Relaxed structures: Fm-3m Al(100) on Pnma PbCl2(100)

10 cells of Al(100) on 2 of PbCl2(100), with [021] along [010]; the film is strained by +1.8% and +1.7% in the plane and −1.7% along its normal. The learned potential PET-MAD placed the film on the substrate, for up to three pairs of terminations. DFT then relaxed up to 6 Å on each side of the interface, with the rest of the substrate held and the rest of the film rigid, and the same atoms of each slab alone.

The interface (Al60Cl40Pb20), relaxed in r2SCAN+rVV10:
120
Lattice="9.048 0 0 0 9.0545 0 0 0 44.8" pbc="T T F"
Cl 3.401 5.973 6.92
Cl 7.925 5.973 6.92
Cl 1.135 8.734 7.767
Cl 5.659 8.734 7.767
Pb 1.153 5.901 8.586
Pb 5.677 5.901 8.586
Pb 3.387 0.974 9.042
Pb 7.911 0.974 9.042
Cl 3.391 3.805 9.563
Cl 7.915 3.805 9.563
Cl 3.395 7.614 10.524
Cl 7.919 7.614 10.524
Cl 1.133 1.461 10.94
Cl 5.657 1.461 10.94
Cl 1.13 5.219 11.817
Cl 5.654 5.219 11.817
Pb 1.131 8.178 12.529
Pb 5.655 8.178 12.529
Pb 3.393 3.651 12.711
Pb 7.917 3.651 12.711
Cl 3.393 0.679 13.435
Cl 7.917 0.679 13.435
Cl 3.393 5.996 14.349
Cl 7.917 5.996 14.349
Cl 1.131 3.058 14.675
Cl 5.655 3.058 14.675
Cl 1.131 8.376 15.589
Cl 5.655 8.376 15.589
Pb 1.131 5.404 16.313
Pb 5.655 5.404 16.313
Pb 3.393 0.876 16.495
Pb 7.917 0.876 16.495
Cl 3.393 3.848 17.219
Cl 7.917 3.848 17.219
Cl 3.393 7.586 18.132
Cl 7.917 7.586 18.132
Cl 1.131 1.469 18.459
Cl 5.655 1.469 18.459
Cl 1.131 5.206 19.372
Cl 5.655 5.206 19.372
Pb 1.131 8.178 20.096
Pb 5.655 8.178 20.096
Pb 3.382 3.764 20.235
Pb 7.989 3.571 20.392
Cl 3.362 0.727 20.882
Cl 7.942 0.627 21.089
Cl 3.476 6.168 21.771
Cl 7.903 6.079 21.894
Cl 1.257 3.21 22.293
Cl 5.531 3.15 22.307
Pb 5.618 5.754 23.439
Cl 5.361 8.582 23.43
Pb 3.107 1.362 23.555
Cl 1.357 8.397 23.639
Pb 0.568 6.021 25.315
Cl 7.362 4.133 25.621
Cl 3.597 5.487 25.624
Pb 7.51 8.577 25.759
Cl 1.427 2.417 25.863
Cl 4.901 2.011 26.108
Al 7.41 4.028 27.913
Al 3.779 5.848 27.89
Al 5.518 0.284 27.963
Al 1.884 2.148 28.02
Al 6.479 6.779 28
Al 0.187 7.636 28.021
Al 2.845 8.488 28.028
Al 8.199 1.212 28.077
Al 4.633 3.109 28.086
Al 1.004 4.991 28.121
Al 3.744 1.256 29.898
Al 6.446 2.169 29.874
Al 0.105 3.1 29.889
Al 2.824 4.039 29.867
Al 5.576 4.927 29.858
Al 1.011 0.364 29.951
Al 8.247 5.843 29.95
Al 1.961 6.737 29.965
Al 4.666 7.603 29.954
Al 7.359 8.508 29.995
Al 5.55 0.39 31.922
Al 8.281 1.28 31.93
Al 1.941 2.209 31.87
Al 4.65 3.116 31.853
Al 7.354 3.993 31.881
Al 1.034 4.897 31.916
Al 3.74 5.815 31.902
Al 0.135 7.61 31.947
Al 2.841 8.546 31.936
Al 6.443 6.703 31.951
Al 1.031 0.383 33.875
Al 3.746 1.288 33.875
Al 6.46 2.193 33.875
Al 0.126 3.099 33.875
Al 2.841 4.004 33.875
Al 5.555 4.91 33.875
Al 8.27 5.815 33.875
Al 1.936 6.721 33.875
Al 4.65 7.626 33.875
Al 7.365 8.532 33.875
Al 5.553 0.382 35.86
Al 8.268 1.287 35.86
Al 1.934 2.193 35.86
Al 4.649 3.098 35.86
Al 7.363 4.003 35.86
Al 1.029 4.909 35.86
Al 3.744 5.814 35.86
Al 6.458 6.72 35.86
Al 0.124 7.625 35.86
Al 2.839 8.531 35.86
Al 1.029 0.381 37.862
Al 3.744 1.286 37.862
Al 6.458 2.192 37.862
Al 0.124 3.097 37.862
Al 2.839 4.003 37.862
Al 5.553 4.908 37.862
Al 8.267 5.813 37.862
Al 1.934 6.719 37.862
Al 4.648 7.624 37.862
Al 7.363 8.53 37.862

The strained slab of Fm-3m Al(100) alone (Al60), relaxed in r2SCAN+rVV10:
60
Lattice="9.048 0 0 0 9.0545 0 0 0 23.04" pbc="T T F"
Al 5.559 0.375 6.594
Al 8.273 1.28 6.594
Al 1.94 2.186 6.594
Al 4.654 3.091 6.594
Al 7.369 3.997 6.594
Al 1.035 4.902 6.594
Al 3.749 5.808 6.594
Al 6.464 6.713 6.594
Al 0.13 7.619 6.594
Al 2.845 8.524 6.594
Al 1.035 0.375 8.553
Al 3.75 1.28 8.553
Al 6.464 2.186 8.553
Al 0.131 3.091 8.553
Al 2.845 3.997 8.553
Al 5.559 4.902 8.553
Al 8.274 5.808 8.553
Al 1.94 6.713 8.553
Al 4.654 7.619 8.553
Al 7.369 8.524 8.553
Al 5.559 0.375 10.554
Al 8.274 1.281 10.554
Al 1.94 2.186 10.554
Al 4.655 3.092 10.554
Al 7.369 3.997 10.554
Al 1.036 4.903 10.554
Al 3.75 5.808 10.554
Al 6.464 6.714 10.554
Al 0.131 7.619 10.554
Al 2.845 8.524 10.554
Al 1.036 0.376 12.515
Al 3.75 1.281 12.515
Al 6.465 2.187 12.515
Al 0.131 3.092 12.515
Al 2.845 3.997 12.515
Al 5.56 4.903 12.515
Al 8.274 5.808 12.515
Al 1.941 6.714 12.515
Al 4.655 7.619 12.515
Al 7.369 8.525 12.515
Al 5.558 0.375 14.5
Al 8.272 1.28 14.5
Al 1.939 2.186 14.5
Al 4.653 3.091 14.5
Al 7.367 3.996 14.5
Al 1.034 4.902 14.5
Al 3.748 5.807 14.5
Al 6.463 6.713 14.5
Al 0.129 7.618 14.5
Al 2.843 8.524 14.5
Al 1.034 0.374 16.502
Al 3.748 1.279 16.502
Al 6.462 2.185 16.502
Al 0.129 3.09 16.502
Al 2.843 3.995 16.502
Al 5.558 4.901 16.502
Al 8.272 5.806 16.502
Al 1.938 6.712 16.502
Al 4.653 7.617 16.502
Al 7.367 8.523 16.502

The interface (Al60Cl40Pb20), relaxed in r2SCAN+rVV10:
120
Lattice="9.048 0 0 0 9.0545 0 0 0 46.08" pbc="T T F"
Cl 1.135 4.573 6.629
Cl 5.659 4.573 6.629
Pb 3.393 3.667 7.981
Pb 7.917 3.667 7.981
Cl 3.389 5.844 9.493
Cl 7.913 5.844 9.493
Cl 1.141 2.896 9.961
Cl 5.665 2.896 9.961
Cl 1.13 8.431 10.654
Cl 5.654 8.431 10.654
Pb 1.129 5.373 11.46
Pb 5.653 5.373 11.46
Pb 3.372 0.805 11.73
Pb 7.896 0.805 11.73
Cl 3.388 3.852 12.441
Cl 7.912 3.852 12.441
Cl 3.393 7.586 13.35
Cl 7.917 7.586 13.35
Cl 1.131 1.469 13.677
Cl 5.655 1.469 13.677
Cl 1.131 5.206 14.59
Cl 5.655 5.206 14.59
Pb 1.131 8.178 15.314
Pb 5.655 8.178 15.314
Pb 3.393 3.651 15.497
Pb 7.917 3.651 15.497
Cl 3.393 0.679 16.221
Cl 7.917 0.679 16.221
Cl 3.393 5.996 17.134
Cl 7.917 5.996 17.134
Cl 1.131 3.058 17.461
Cl 5.655 3.058 17.461
Cl 1.131 8.376 18.374
Cl 5.655 8.376 18.374
Pb 1.131 5.404 19.098
Pb 5.655 5.404 19.098
Pb 3.393 0.876 19.28
Pb 7.917 0.876 19.28
Cl 3.393 3.848 20.004
Cl 7.917 3.848 20.004
Cl 3.393 7.586 20.917
Cl 7.917 7.586 20.917
Cl 5.655 1.408 21.261
Cl 1.121 1.498 21.311
Cl 5.684 5.193 22.115
Cl 1.105 5.259 22.199
Pb 5.628 8.12 22.849
Pb 1.111 8.248 22.883
Pb 3.268 3.527 23.07
Pb 8.024 3.531 23.108
Cl 3.35 0.504 23.962
Cl 7.936 0.488 24.008
Cl 5.614 2.856 24.666
Cl 3.621 5.988 24.778
Cl 1.161 3.171 24.987
Cl 7.696 5.883 24.957
Pb 5.605 4.908 26.36
Pb 1.399 5.342 27.27
Cl 3.865 2.098 27.43
Cl 7.405 2.658 27.459
Al 1.297 0.846 29.542
Al 8.647 6.29 29.532
Al 2.315 7.32 29.489
Al 5.053 8.087 29.538
Al 7.741 8.91 29.545
Al 4.108 1.718 29.553
Al 6.882 2.7 29.594
Al 0.63 3.615 29.588
Al 3.238 4.658 29.563
Al 5.935 5.473 29.631
Al 5.946 0.844 31.441
Al 5.021 3.596 31.415
Al 8.651 1.763 31.474
Al 2.343 2.701 31.459
Al 7.789 4.514 31.469
Al 1.419 5.446 31.522
Al 4.098 6.362 31.526
Al 6.847 7.23 31.541
Al 0.514 8.097 31.512
Al 3.212 9.032 31.477
Al 4.139 1.771 33.444
Al 6.841 2.691 33.423
Al 1.417 0.877 33.468
Al 0.506 3.602 33.481
Al 3.224 4.496 33.486
Al 5.932 5.406 33.47
Al 8.655 6.32 33.506
Al 2.324 7.233 33.508
Al 5.046 8.14 33.493
Al 7.746 9.04 33.484
Al 5.938 0.884 35.44
Al 8.652 1.789 35.44
Al 2.318 2.695 35.44
Al 5.033 3.6 35.44
Al 7.747 4.506 35.44
Al 1.414 5.411 35.44
Al 4.128 6.316 35.44
Al 6.843 7.222 35.44
Al 0.509 8.127 35.44
Al 3.223 9.033 35.44
Al 1.412 0.883 37.425
Al 4.126 1.788 37.425
Al 6.841 2.694 37.425
Al 0.507 3.599 37.425
Al 3.221 4.505 37.425
Al 5.936 5.41 37.425
Al 8.65 6.316 37.425
Al 2.317 7.221 37.425
Al 5.031 8.127 37.425
Al 7.745 9.032 37.425
Al 5.936 0.882 39.427
Al 8.65 1.787 39.427
Al 2.316 2.693 39.427
Al 5.031 3.598 39.427
Al 7.745 4.504 39.427
Al 1.412 5.409 39.427
Al 4.126 6.315 39.427
Al 6.84 7.22 39.427
Al 0.507 8.126 39.427
Al 3.221 9.031 39.427
